Relaxed structures: Ca2CdI6

Sheets with different numbers of (0001) layers were taken from layered Ca2CdI6, stacked as in the bulk. Each sheet stands free in vacuum, and its atoms and in-plane lattice relaxed.

Ca2CdI6 (P-31m), relaxed in rVV10 (our DFT code):
{"group": "P-31m", "cell": {"a": 7.654, "c": 6.911}, "sites": [["Ca", "2c", "1/3", "2/3", 0], ["Cd", "1a", 0, 0, 0], ["I", "6k", 0, 0.3257, 0.2589]]}

Ca2CdI6 (P-31m), relaxed in r2SCAN+rVV10 (our DFT code):
{"group": "P-31m", "cell": {"a": 7.605, "c": 6.985}, "sites": [["Ca", "2c", "1/3", "2/3", 0], ["Cd", "1a", 0, 0, 0], ["I", "6k", 0, 0.3226, 0.2521]]}

A sheet of Ca2CdI6 (P-31m), 1 layer, relaxed in HSE06+D3 (VASP):
9
Lattice="7.6821 0 0 -3.8411 6.6529 0 0 0 16.5782" pbc="T T F"
I 5.213 0 6.537
I 1.235 2.139 6.537
I -2.606 4.514 6.537
Cd 0 0 8.289
Ca 3.841 2.218 8.289
Ca 0 4.435 8.289
I 2.469 0 10.041
I -1.235 2.139 10.041
I 2.606 4.514 10.041

A sheet of Ca2CdI6 (P-31m), 1 layer, relaxed in rVV10 (our DFT code):
9
Lattice="7.6472 0 0 -3.8236 6.6227 0 0 0 16.5782" pbc="T T F"
I 5.165 0 6.495
I 1.241 2.15 6.495
I -2.582 4.473 6.495
Cd 0 0 8.289
Ca 3.824 2.208 8.289
Ca 0 4.415 8.289
I 2.483 0 10.083
I -1.241 2.15 10.083
I 2.582 4.473 10.083

A sheet of Ca2CdI6 (P-31m), 1 layer, relaxed in r2SCAN+D3(BJ) (our DFT code):
9
Lattice="7.6301 0 0 -3.8151 6.6079 0 0 0 16.5782" pbc="T T F"
I 5.173 0 6.527
I 1.229 2.128 6.527
I -2.586 4.48 6.527
Cd 0 0 8.289
Ca 3.815 2.203 8.289
Ca 0 4.405 8.289
I 2.457 0 10.051
I -1.229 2.128 10.051
I 2.586 4.48 10.051

A sheet of Ca2CdI6 (P-31m), 1 layer, relaxed in r2SCAN+rVV10 (our DFT code):
9
Lattice="7.6114 0 0 -3.8057 6.5916 0 0 0 16.5782" pbc="T T F"
I 5.162 0 6.528
I 1.225 2.122 6.528
I -2.581 4.47 6.528
Cd 0 0 8.289
Ca 3.806 2.197 8.289
Ca 0 4.394 8.289
I 2.45 0 10.05
I -1.225 2.122 10.05
I 2.581 4.47 10.05

A sheet of Ca2CdI6 (P-31m), 2 layers, relaxed in HSE06+D3 (VASP):
18
Lattice="7.6876 0 0 -3.8438 6.6576 0 0 0 23.487" pbc="T T F"
I 5.22 0 6.416
I 1.234 2.137 6.416
I -2.61 4.521 6.416
Cd 0 0 8.173
Ca 3.844 2.219 8.16
Ca 0 4.438 8.16
I 2.477 0 9.908
I -1.238 2.145 9.908
I 2.605 4.513 9.908
I 5.211 0 13.579
I 1.238 2.145 13.579
I -2.605 4.513 13.579
Cd 0 0 15.314
Ca 3.844 2.219 15.327
Ca 0 4.438 15.327
I 2.468 0 17.071
I -1.234 2.137 17.071
I 2.61 4.521 17.071

A sheet of Ca2CdI6 (P-31m), 2 layers, relaxed in rVV10 (our DFT code):
18
Lattice="7.6488 0 0 -3.8244 6.6241 0 0 0 23.487" pbc="T T F"
I 5.172 0 6.483
I 1.238 2.145 6.483
I -2.586 4.479 6.483
Cd 0 0 8.292
Ca 3.824 2.208 8.267
Ca 0 4.416 8.267
I 2.497 0 10.069
I -1.248 2.162 10.069
I 2.576 4.462 10.069
I 5.152 0 13.418
I 1.248 2.162 13.418
I -2.576 4.462 13.418
Cd 0 0 15.195
Ca 3.824 2.208 15.22
Ca 0 4.416 15.22
I 2.477 0 17.004
I -1.238 2.145 17.004
I 2.586 4.479 17.004

A sheet of Ca2CdI6 (P-31m), 2 layers, relaxed in r2SCAN+D3(BJ) (our DFT code):
18
Lattice="7.6262 0 0 -3.8131 6.6045 0 0 0 23.487" pbc="T T F"
I 5.174 0 6.479
I 1.226 2.124 6.479
I -2.587 4.481 6.479
Cd 0 0 8.247
Ca 3.813 2.201 8.235
Ca 0 4.403 8.235
I 2.464 0 9.997
I -1.232 2.134 9.997
I 2.581 4.471 9.997
I 5.162 0 13.49
I 1.232 2.134 13.49
I -2.581 4.471 13.49
Cd 0 0 15.24
Ca 3.813 2.201 15.252
Ca 0 4.403 15.252
I 2.453 0 17.008
I -1.226 2.124 17.008
I 2.587 4.481 17.008

A sheet of Ca2CdI6 (P-31m), 2 layers, relaxed in r2SCAN+rVV10 (our DFT code):
18
Lattice="7.6067 0 0 -3.8033 6.5876 0 0 0 23.487" pbc="T T F"
I 5.162 0 6.479
I 1.222 2.117 6.479
I -2.581 4.47 6.479
Cd 0 0 8.249
Ca 3.803 2.196 8.236
Ca 0 4.392 8.236
I 2.457 0 10.003
I -1.229 2.128 10.003
I 2.575 4.46 10.003
I 5.15 0 13.484
I 1.229 2.128 13.484
I -2.575 4.46 13.484
Cd 0 0 15.238
Ca 3.803 2.196 15.251
Ca 0 4.392 15.251
I 2.445 0 17.008
I -1.222 2.117 17.008
I 2.581 4.47 17.008

A sheet of Ca2CdI6 (P-31m), 4 layers, relaxed in rVV10 (our DFT code):
36
Lattice="7.6511 0 0 -3.8255 6.626 0 0 0 37.3045" pbc="T T F"
I 5.174 0 6.475
I 1.238 2.145 6.475
I -2.587 4.481 6.475
Cd 0 0 8.285
Ca 3.826 2.209 8.258
Ca 0 4.417 8.258
I 2.499 0 10.06
I -1.249 2.164 10.06
I 2.576 4.462 10.06
I 5.16 0 13.402
I 1.245 2.157 13.402
I -2.58 4.469 13.402
Cd 0 0 15.194
Ca 3.826 2.209 15.192
Ca 0 4.417 15.192
I 2.492 0 16.983
I -1.246 2.158 16.983
I 2.58 4.468 16.983
I 5.159 0 20.321
I 1.246 2.158 20.321
I -2.58 4.468 20.321
Cd 0 0 22.111
Ca 3.826 2.209 22.113
Ca 0 4.417 22.113
I 2.491 0 23.903
I -1.245 2.157 23.903
I 2.58 4.469 23.903
I 5.152 0 27.245
I 1.249 2.164 27.245
I -2.576 4.462 27.245
Cd 0 0 29.019
Ca 3.826 2.209 29.046
Ca 0 4.417 29.046
I 2.477 0 30.829
I -1.238 2.145 30.829
I 2.587 4.481 30.829

A sheet of Ca2CdI6 (P-31m), 4 layers, relaxed in r2SCAN+rVV10 (our DFT code):
36
Lattice="7.6118 0 0 -3.8059 6.592 0 0 0 37.3045" pbc="T T F"
I 5.166 0 6.445
I 1.223 2.118 6.445
I -2.583 4.474 6.445
Cd 0 0 8.214
Ca 3.806 2.197 8.2
Ca 0 4.395 8.2
I 2.459 0 9.964
I -1.23 2.13 9.964
I 2.576 4.462 9.964
I 5.157 0 13.418
I 1.228 2.126 13.418
I -2.578 4.466 13.418
Cd 0 0 15.176
Ca 3.806 2.197 15.175
Ca 0 4.395 15.175
I 2.456 0 16.932
I -1.228 2.127 16.932
I 2.578 4.465 16.932
I 5.156 0 20.372
I 1.228 2.127 20.372
I -2.578 4.465 20.372
Cd 0 0 22.129
Ca 3.806 2.197 22.129
Ca 0 4.395 22.129
I 2.455 0 23.886
I -1.228 2.126 23.886
I 2.578 4.466 23.886
I 5.153 0 27.34
I 1.23 2.13 27.34
I -2.576 4.462 27.34
Cd 0 0 29.091
Ca 3.806 2.197 29.104
Ca 0 4.395 29.104
I 2.446 0 30.859
I -1.223 2.118 30.859
I 2.583 4.474 30.859
